Relaxed structures from a DFT study of Sc on Rh's site at the 1/2⟨110⟩ 60° dislocation in Rh (Fm-3m)

They can include metastable forms and reference structures, such as a clean host or a free molecule. Learned potentials proposed many of the starting structures, and made any amorphous part.

The defect in the dipole's cell (Rh629Sc), relaxed in PBEsol with the first 420 atoms held:
630
Lattice="40.6923 0 -0.6684 1.2043 26.2167 0.6924 0 0 8.0214" pbc="T T T"
Rh 19.523 1.009 -0.283
Rh 39.639 9.877 -0.299
Rh 21.156 3.115 -0.21
Rh 22.783 5.244 -0.15
Rh 38.204 7.618 -0.202
Rh 35.098 9.699 -0.171
Rh 27.461 5.187 -0.125
Rh 32.133 5.243 -0.098
Rh 36.815 5.379 -0.078
Rh 24.398 7.395 -0.107
Rh 29.011 7.377 -0.102
Rh 19.806 7.525 -0.113
Rh 33.62 7.463 -0.122
Rh 25.966 9.565 -0.075
Rh 30.534 9.587 -0.102
Rh 21.406 9.667 -0.066
Rh 40.088 3.338 0.003
Rh 22.964 11.813 -0.026
Rh 24.514 13.964 0.006
Rh 2.021 7.829 0.24
Rh 22.22 22.829 0.285
Rh 0.868 5.543 0.703
Rh 2.701 1.299 0.774
Rh 7.524 1.367 0.937
Rh 4.237 3.482 0.891
Rh 17.13 1.117 1.041
Rh 12.33 1.321 1.006
Rh 9.119 3.534 1.036
Rh 40.47 7.722 1.049
Rh 21.91 0.917 1.071
Rh 23.523 3.05 1.142
Rh 18.78 3.206 1.115
Rh 13.991 3.427 1.091
Rh 5.761 5.64 1.101
Rh 37.373 9.78 1.11
Rh 25.124 5.201 1.198
Rh 29.797 5.202 1.227
Rh 20.435 5.313 1.179
Rh 34.471 5.305 1.249
Rh 15.682 5.508 1.171
Rh 10.679 5.668 1.161
Rh 22.096 7.448 1.227
Rh 26.704 7.371 1.234
Rh 31.317 7.41 1.23
Rh 35.918 7.533 1.186
Rh 17.535 7.624 1.223
Rh 13.092 7.872 1.235
Rh 32.817 9.634 1.207
Rh 39.172 5.462 1.281
Rh 8.712 7.89 1.279
Rh 23.683 9.601 1.267
Rh 28.251 9.561 1.252
Rh 19.139 9.757 1.275
Rh 14.644 9.988 1.295
Rh 10.167 10.113 1.344
Rh 25.233 11.763 1.299
Rh 20.701 11.896 1.32
Rh 16.198 12.118 1.341
Rh 4.257 7.856 1.431
Rh 5.706 10.07 1.444
Rh 7.198 12.293 1.428
Rh 11.697 12.292 1.371
Rh 22.263 14.033 1.359
Rh 17.765 14.255 1.383
Rh 13.247 14.443 1.402
Rh 8.709 14.504 1.432
Rh 19.325 16.389 1.43
Rh 14.805 16.59 1.442
Rh 2.382 25.305 1.436
Rh 2.685 12.212 1.54
Rh 4.172 14.444 1.496
Rh 5.676 16.668 1.478
Rh 10.244 16.691 1.451
Rh 20.916 18.511 1.486
Rh 16.405 18.732 1.489
Rh 7.199 18.879 1.478
Rh 11.812 18.861 1.483
Rh 18.137 20.854 1.539
Rh 4.077 21.012 1.474
Rh 13.427 21.012 1.526
Rh 8.749 21.069 1.501
Rh 5.6 23.218 1.488
Rh 7.151 25.407 1.544
Rh 1.209 9.975 1.613
Rh 19.818 22.943 1.608
Rh 15.054 23.141 1.586
Rh 10.326 23.24 1.551
Rh 11.919 25.398 1.622
Rh 21.478 25.03 1.687
Rh 16.687 25.248 1.658
Rh 0.304 1.219 2.051
Rh 1.797 3.434 2.077
Rh 5.11 1.342 2.204
Rh 9.931 1.367 2.315
Rh 6.673 3.512 2.323
Rh 3.327 5.594 2.303
Rh 41.111 12.137 2.288
Rh 19.523 1.009 2.391
Rh 14.732 1.227 2.363
Rh 16.392 3.313 2.441
Rh 11.568 3.517 2.406
Rh 39.639 9.877 2.374
Rh 21.156 3.115 2.464
Rh 22.783 5.244 2.524
Rh 27.461 5.187 2.549
Rh 18.073 5.403 2.511
Rh 13.223 5.612 2.504
Rh 8.193 5.663 2.482
Rh 38.204 7.618 2.472
Rh 35.098 9.699 2.502
Rh 32.133 5.243 2.576
Rh 36.815 5.379 2.596
Rh 24.398 7.395 2.567
Rh 29.011 7.377 2.572
Rh 19.806 7.525 2.561
Rh 33.62 7.463 2.552
Rh 15.296 7.746 2.563
Rh 10.905 7.923 2.589
Rh 25.966 9.565 2.599
Rh 30.534 9.587 2.572
Rh 21.406 9.667 2.608
Rh 16.886 9.868 2.619
Rh 22.964 11.813 2.648
Rh 40.088 3.338 2.677
Rh 6.492 7.859 2.666
Rh 7.936 10.096 2.723
Rh 12.404 10.082 2.652
Rh 18.446 12.002 2.666
Rh 13.949 12.223 2.691
Rh 9.446 12.31 2.731
Rh 24.514 13.964 2.68
Rh 20.013 14.139 2.709
Rh 15.511 14.36 2.73
Rh 4.946 12.263 2.812
Rh 6.442 14.485 2.795
Rh 10.978 14.492 2.751
Rh 21.568 16.268 2.755
Rh 17.072 16.499 2.775
Rh 3.393 16.621 2.843
Rh 7.96 16.694 2.798
Rh 12.528 16.655 2.783
Rh 18.676 18.633 2.826
Rh 4.893 18.845 2.82
Rh 14.114 18.809 2.823
Rh 9.506 18.885 2.816
Rh 6.413 21.054 2.822
Rh 3.238 23.165 2.794
Rh 4.764 25.371 2.82
Rh 2.021 7.829 2.913
Rh 3.464 10.04 2.855
Rh 1.901 14.385 2.884
Rh 20.527 20.749 2.879
Rh 15.775 20.943 2.871
Rh 11.086 21.055 2.852
Rh 17.43 23.051 2.935
Rh 7.963 23.243 2.859
Rh 12.687 23.206 2.908
Rh 9.538 25.418 2.928
Rh 22.22 22.829 2.959
Rh 19.08 25.14 3.009
Rh 14.3 25.339 2.979
Rh 2.701 1.299 3.447
Rh 0.868 5.543 3.376
Rh 7.524 1.367 3.611
Rh 4.237 3.482 3.565
Rh 21.91 0.917 3.744
Rh 17.13 1.117 3.714
Rh 12.33 1.321 3.679
Rh 9.119 3.534 3.71
Rh 40.47 7.722 3.722
Rh 23.523 3.05 3.816
Rh 18.78 3.206 3.788
Rh 13.991 3.427 3.765
Rh 15.682 5.508 3.845
Rh 5.761 5.64 3.775
Rh 10.679 5.668 3.835
Rh 37.373 9.78 3.784
Rh 25.124 5.201 3.871
Rh 29.797 5.202 3.901
Rh 20.435 5.313 3.852
Rh 34.471 5.305 3.923
Rh 22.096 7.448 3.901
Rh 26.704 7.371 3.908
Rh 31.317 7.41 3.904
Rh 35.918 7.533 3.86
Rh 17.535 7.624 3.897
Rh 13.092 7.872 3.909
Rh 23.683 9.601 3.941
Rh 28.251 9.561 3.926
Rh 32.817 9.634 3.881
Rh 19.139 9.757 3.949
Rh 39.172 5.462 3.955
Rh 8.712 7.89 3.953
Rh 14.644 9.988 3.969
Rh 10.167 10.113 4.018
Rh 25.233 11.763 3.972
Rh 20.7 11.896 3.994
Rh 16.198 12.118 4.015
Rh 11.697 12.292 4.044
Rh 22.263 14.033 4.033
Rh 4.257 7.856 4.105
Rh 5.706 10.07 4.117
Rh 7.198 12.293 4.102
Rh 17.765 14.255 4.057
Rh 13.247 14.443 4.076
Rh 8.709 14.504 4.106
Rh 19.325 16.389 4.104
Rh 14.805 16.59 4.116
Rh 10.244 16.691 4.125
Rh 4.077 21.012 4.148
Rh 2.382 25.305 4.11
Rh 2.685 12.212 4.213
Rh 4.172 14.444 4.17
Rh 5.676 16.668 4.152
Rh 20.916 18.511 4.16
Rh 16.405 18.732 4.162
Rh 7.199 18.879 4.152
Rh 11.812 18.861 4.156
Rh 18.137 20.854 4.213
Rh 13.427 21.012 4.2
Rh 8.749 21.069 4.175
Rh 5.6 23.218 4.161
Rh 10.326 23.24 4.225
Rh 7.151 25.407 4.217
Rh 1.209 9.975 4.286
Rh 19.818 22.943 4.282
Rh 15.054 23.141 4.26
Rh 16.687 25.248 4.332
Rh 11.919 25.398 4.295
Rh 21.478 25.03 4.36
Rh 0.304 1.219 4.725
Rh 1.797 3.434 4.751
Rh 5.11 1.342 4.877
Rh 14.732 1.227 5.036
Rh 9.931 1.367 4.989
Rh 6.672 3.512 4.996
Rh 3.327 5.594 4.977
Rh 39.639 9.877 5.048
Rh 41.111 12.137 4.962
Rh 19.523 1.009 5.065
Rh 21.156 3.115 5.138
Rh 16.392 3.313 5.115
Rh 11.568 3.517 5.079
Rh 38.204 7.618 5.146
Rh 22.783 5.244 5.198
Rh 27.461 5.187 5.223
Rh 32.133 5.243 5.25
Rh 18.073 5.403 5.184
Rh 13.223 5.612 5.177
Rh 8.193 5.663 5.156
Rh 24.398 7.395 5.241
Rh 29.011 7.377 5.246
Rh 19.806 7.525 5.234
Rh 33.62 7.463 5.226
Rh 15.296 7.746 5.237
Rh 30.534 9.587 5.246
Rh 35.098 9.699 5.176
Rh 40.088 3.338 5.35
Rh 36.815 5.379 5.27
Rh 6.492 7.859 5.34
Rh 10.905 7.923 5.263
Rh 25.966 9.565 5.272
Rh 21.406 9.667 5.282
Rh 16.886 9.868 5.293
Rh 12.404 10.082 5.325
Rh 22.964 11.813 5.321
Rh 18.446 12.002 5.34
Rh 7.936 10.096 5.397
Rh 13.949 12.223 5.365
Rh 9.446 12.31 5.404
Rh 24.514 13.964 5.353
Rh 20.013 14.139 5.382
Rh 15.511 14.36 5.403
Rh 10.978 14.492 5.425
Rh 21.568 16.268 5.429
Rh 17.072 16.499 5.448
Rh 3.464 10.04 5.529
Rh 4.946 12.263 5.486
Rh 6.442 14.485 5.469
Rh 3.393 16.621 5.517
Rh 7.96 16.694 5.472
Rh 12.528 16.655 5.456
Rh 18.676 18.633 5.5
Rh 4.893 18.845 5.494
Rh 14.114 18.809 5.497
Rh 9.506 18.885 5.49
Rh 15.775 20.943 5.544
Rh 6.413 21.054 5.496
Rh 11.086 21.055 5.526
Rh 3.238 23.165 5.468
Rh 7.963 23.243 5.533
Rh 4.764 25.371 5.494
Rh 2.021 7.829 5.587
Rh 1.901 14.385 5.557
Rh 20.527 20.749 5.552
Rh 22.22 22.829 5.633
Rh 17.43 23.051 5.608
Rh 12.687 23.206 5.582
Rh 9.538 25.418 5.602
Rh 19.08 25.14 5.682
Rh 14.3 25.339 5.653
Rh 0.868 5.543 6.05
Rh 2.701 1.299 6.121
Rh 4.237 3.482 6.239
Rh 7.524 1.367 6.284
Rh 21.91 0.917 6.418
Rh 17.13 1.117 6.388
Rh 12.33 1.321 6.353
Rh 13.991 3.427 6.438
Rh 9.119 3.534 6.383
Rh 5.761 5.64 6.449
Rh 40.47 7.722 6.396
Rh 23.523 3.05 6.489
Rh 18.78 3.206 6.462
Rh 25.124 5.201 6.545
Rh 20.435 5.313 6.526
Rh 15.682 5.508 6.518
Rh 10.679 5.668 6.509
Rh 35.918 7.533 6.533
Rh 37.373 9.78 6.457
Rh 29.797 5.202 6.575
Rh 34.471 5.305 6.596
Rh 39.172 5.462 6.629
Rh 22.096 7.448 6.574
Rh 26.704 7.371 6.581
Rh 31.317 7.41 6.577
Rh 17.535 7.624 6.571
Rh 8.712 7.89 6.627
Rh 13.092 7.872 6.583
Rh 23.683 9.601 6.614
Rh 28.251 9.561 6.599
Rh 32.817 9.634 6.554
Rh 19.139 9.757 6.622
Rh 14.644 9.988 6.643
Rh 25.233 11.763 6.646
Rh 10.167 10.113 6.691
Rh 20.701 11.896 6.667
Rh 16.198 12.118 6.689
Rh 11.697 12.292 6.718
Rh 22.263 14.033 6.706
Rh 17.765 14.255 6.731
Rh 4.257 7.856 6.778
Rh 5.706 10.071 6.791
Rh 7.198 12.293 6.775
Rh 4.172 14.444 6.843
Rh 13.247 14.443 6.75
Rh 8.709 14.504 6.78
Rh 19.325 16.389 6.778
Rh 14.805 16.59 6.79
Rh 5.676 16.668 6.826
Rh 10.244 16.691 6.799
Rh 20.916 18.511 6.834
Rh 16.405 18.732 6.836
Rh 7.199 18.879 6.826
Rh 11.812 18.861 6.83
Rh 4.077 21.012 6.821
Rh 8.749 21.069 6.848
Rh 5.6 23.218 6.835
Rh 2.382 25.305 6.784
Rh 2.685 12.212 6.887
Rh 18.137 20.854 6.886
Rh 13.427 21.012 6.874
Rh 15.054 23.141 6.934
Rh 10.326 23.24 6.898
Rh 7.151 25.407 6.891
Rh 1.209 9.975 6.96
Rh 19.818 22.943 6.956
Rh 21.478 25.03 7.035
Rh 16.687 25.248 7.006
Rh 11.919 25.398 6.969
Rh 0.304 1.219 7.398
Rh 1.797 3.434 7.424
Rh 5.11 1.342 7.551
Rh 41.111 12.137 7.635
Rh 14.732 1.227 7.71
Rh 9.931 1.367 7.662
Rh 6.672 3.512 7.67
Rh 3.327 5.594 7.651
Rh 16.392 3.313 7.788
Rh 11.568 3.517 7.753
Rh 8.193 5.663 7.829
Rh 18.073 5.403 7.858
Rh 13.223 5.612 7.851
Rh 15.296 7.746 7.911
Rh 10.905 7.924 7.936
Rh 6.492 7.859 8.014
Rh 16.886 9.868 7.967
Rh 12.404 10.082 7.999
Rh 18.446 12.002 8.014
Rh 13.949 12.223 8.038
Rh 7.936 10.096 8.07
Rh 9.446 12.31 8.078
Rh 20.013 14.139 8.057
Rh 15.511 14.36 8.078
Rh 6.442 14.485 8.143
Rh 10.978 14.492 8.1
Rh 21.568 16.268 8.102
Rh 17.072 16.499 8.123
Rh 7.96 16.694 8.146
Rh 12.528 16.655 8.131
Rh 3.238 23.165 8.142
Rh 3.464 10.04 8.202
Rh 4.946 12.263 8.16
Rh 1.901 14.385 8.232
Rh 3.393 16.621 8.191
Rh 18.676 18.633 8.174
Rh 4.893 18.845 8.168
Rh 14.114 18.809 8.171
Rh 9.506 18.885 8.164
Rh 20.527 20.749 8.227
Rh 15.775 20.943 8.219
Rh 6.413 21.054 8.171
Rh 11.086 21.055 8.2
Rh 7.963 23.243 8.207
Rh 4.764 25.371 8.168
Rh 17.43 23.051 8.283
Rh 12.687 23.206 8.256
Rh 14.3 25.339 8.327
Rh 9.538 25.418 8.276
Rh 19.08 25.14 8.357
Rh 24.288 0.861 -0.248
Rh 29.054 0.854 -0.173
Rh 25.884 3.018 -0.176
Rh 36.581 11.946 -0.234
Rh 33.527 14.04 -0.165
Rh 33.824 0.949 -0.056
Rh 30.611 3.037 -0.111
Rh 35.336 3.163 -0.055
Rh 27.502 11.751 -0.056
Rh 32.039 11.808 -0.12
Rh 29.015 13.962 -0.052
Rh 38.602 1.127 0.008
Rh 26.044 16.14 0.034
Rh 31.929 18.376 -0.013
Rh 23.12 18.384 0.141
Rh 27.498 18.364 0.1
Rh 25.51 20.589 0.212
Rh 30.393 20.607 0.253
Rh 27.08 22.724 0.333
Rh 23.876 24.937 0.369
Rh 28.68 24.891 0.432
Rh 31.935 22.783 0.469
Rh 33.504 24.948 0.609
Rh 35.391 20.709 0.735
Rh 36.82 22.919 0.716
Rh 38.308 25.133 0.706
Rh 40.099 20.877 0.791
Rh 41.568 23.094 0.767
Rh 40.326 14.305 0.941
Rh 38.702 18.637 0.904
Rh 38.846 12.042 1.03
Rh 37.267 16.378 1.002
Rh 26.667 0.843 1.116
Rh 35.795 14.113 1.093
Rh 34.192 18.429 1.103
Rh 31.447 0.882 1.233
Rh 28.247 3.013 1.191
Rh 34.31 11.869 1.166
Rh 31.267 13.984 1.239
Rh 32.752 16.202 1.197
Rh 36.209 1.032 1.315
Rh 32.972 3.09 1.257
Rh 37.707 3.246 1.307
Rh 29.769 11.769 1.255
Rh 26.765 13.943 1.32
Rh 28.276 16.157 1.328
Rh 23.807 16.173 1.399
Rh 29.711 18.398 1.397
Rh 1.114 16.555 1.546
Rh 25.306 18.33 1.462
Rh 2.592 18.791 1.498
Rh 22.979 20.644 1.547
Rh 27.962 20.594 1.575
Rh 24.633 22.743 1.642
Rh 32.857 20.655 1.703
Rh 29.519 22.739 1.718
Rh 26.273 24.893 1.73
Rh 31.08 24.929 1.847
Rh 34.4 22.8 1.984
Rh 35.9 25.031 2.003
Rh 37.762 20.792 2.123
Rh 39.199 23.012 2.08
Rh 40.693 25.224 2.072
Rh 40.991 18.721 2.193
Rh 38.061 14.208 2.347
Rh 39.533 16.473 2.268
Rh 36.431 18.54 2.32
Rh 24.288 0.861 2.426
Rh 36.581 11.945 2.439
Rh 35.007 16.279 2.431
Rh 29.057 0.846 2.502
Rh 25.884 3.017 2.497
Rh 33.528 14.039 2.512
Rh 33.825 0.945 2.617
Rh 30.609 3.038 2.563
Rh 35.336 3.162 2.618
Rh 27.502 11.75 2.618
Rh 32.039 11.808 2.555
Rh 29.014 13.961 2.623
Rh 30.509 16.182 2.607
Rh 31.956 18.407 2.627
Rh 38.6 1.125 2.681
Rh 26.044 16.139 2.708
Rh 23.121 18.384 2.815
Rh 27.498 18.353 2.774
Rh 1.743 20.95 2.805
Rh 25.516 20.591 2.889
Rh 30.432 20.612 2.931
Rh 27.074 22.732 3.009
Rh 23.876 24.937 3.043
Rh 31.955 22.765 3.143
Rh 28.67 24.892 3.104
Rh 33.502 24.943 3.285
Rh 35.362 20.703 3.388
Rh 36.814 22.914 3.389
Rh 41.571 23.094 3.44
Rh 38.302 25.131 3.378
Rh 40.095 20.876 3.466
Rh 40.325 14.305 3.615
Rh 38.704 18.633 3.576
Rh 38.846 12.043 3.704
Rh 37.27 16.374 3.671
Rh 26.667 0.841 3.792
Rh 34.311 11.867 3.839
Rh 35.796 14.112 3.764
Rh 34.192 18.421 3.801
Rh 31.447 0.882 3.908
Rh 28.246 3.014 3.861
Rh 32.972 3.09 3.93
Rh 29.769 11.77 3.929
Rh 31.266 13.99 3.912
Rh 32.748 16.215 3.871
Rh 36.208 1.032 3.986
Rh 37.707 3.246 3.98
Rh 26.765 13.944 3.993
Rh 28.277 16.156 4.002
Rh 23.807 16.173 4.073
Rh 25.305 18.331 4.137
Rh 29.716 18.399 4.063
Rh 1.114 16.555 4.221
Rh 2.592 18.791 4.172
Rh 22.98 20.643 4.218
Rh 27.967 20.592 4.226
Rh 24.632 22.743 4.317
Rh 32.868 20.653 4.389
Rh 29.518 22.743 4.383
Rh 26.273 24.892 4.406
Rh 31.072 24.934 4.497
Rh 34.407 22.795 4.681
Rh 35.9 25.028 4.679
Rh 40.694 25.224 4.745
Rh 37.769 20.794 4.778
Rh 39.203 23.014 4.753
Rh 39.532 16.474 4.943
Rh 40.989 18.721 4.868
Rh 38.061 14.21 5.023
Rh 36.439 18.531 4.987
Rh 24.288 0.861 5.1
Rh 36.581 11.946 5.112
Rh 35.014 16.248 5.089
Rh 29.053 0.856 5.178
Rh 25.884 3.017 5.171
Rh 30.611 3.037 5.237
Rh 32.039 11.809 5.227
Rh 33.526 14.037 5.184
Rh 33.824 0.948 5.289
Rh 35.336 3.163 5.292
Rh 27.502 11.751 5.291
Rh 29.013 13.96 5.296
Rh 30.507 16.184 5.284
Rh 31.946 18.414 5.306
Rh 38.602 1.126 5.355
Rh 26.045 16.141 5.381
Rh 27.499 18.361 5.446
Rh 23.12 18.384 5.49
Rh 1.743 20.95 5.477
Rh 25.507 20.589 5.565
Rh 30.391 20.615 5.595
Rh 27.079 22.722 5.683
Rh 23.876 24.937 5.717
Rh 31.937 22.794 5.812
Rh 28.677 24.891 5.78
Rh 33.508 24.946 5.959
Rh 38.311 25.134 6.05
Rh 35.415 20.684 6.071
Rh 40.099 20.877 6.14
Rh 36.819 22.918 6.061
Rh 41.569 23.094 6.114
Rh 40.326 14.305 6.289
Rh 37.266 16.377 6.35
Rh 38.703 18.638 6.252
Rh 38.846 12.043 6.378
Rh 35.796 14.11 6.44
Rh 34.231 18.369 6.446
Rh 26.669 0.84 6.465
Rh 28.247 3.014 6.537
Rh 34.31 11.868 6.514
Rh 32.747 16.217 6.542
Rh 31.444 0.88 6.58
Rh 32.972 3.089 6.604
Rh 29.768 11.768 6.602
Rh 31.267 13.985 6.583
Rh 36.208 1.031 6.661
Rh 37.706 3.244 6.654
Rh 26.765 13.944 6.667
Rh 23.807 16.173 6.747
Rh 28.274 16.16 6.675
Rh 29.721 18.398 6.739
Rh 25.307 18.329 6.809
Rh 2.592 18.791 6.846
Rh 1.114 16.555 6.894
Rh 22.982 20.645 6.894
Rh 28.001 20.592 6.911
Rh 24.636 22.743 6.99
Sc 32.904 20.618 7.057
Rh 29.541 22.744 7.062
Rh 26.273 24.892 7.079
Rh 31.095 24.918 7.184
Rh 34.439 22.827 7.348
Rh 39.197 23.01 7.428
Rh 35.931 25.055 7.351
Rh 40.693 25.224 7.42
Rh 40.988 18.721 7.542
Rh 37.75 20.796 7.464
Rh 39.531 16.474 7.616
Rh 38.06 14.211 7.697
Rh 36.431 18.546 7.669
Rh 35.006 16.265 7.784
Rh 30.502 16.159 7.951
Rh 1.744 20.951 8.152
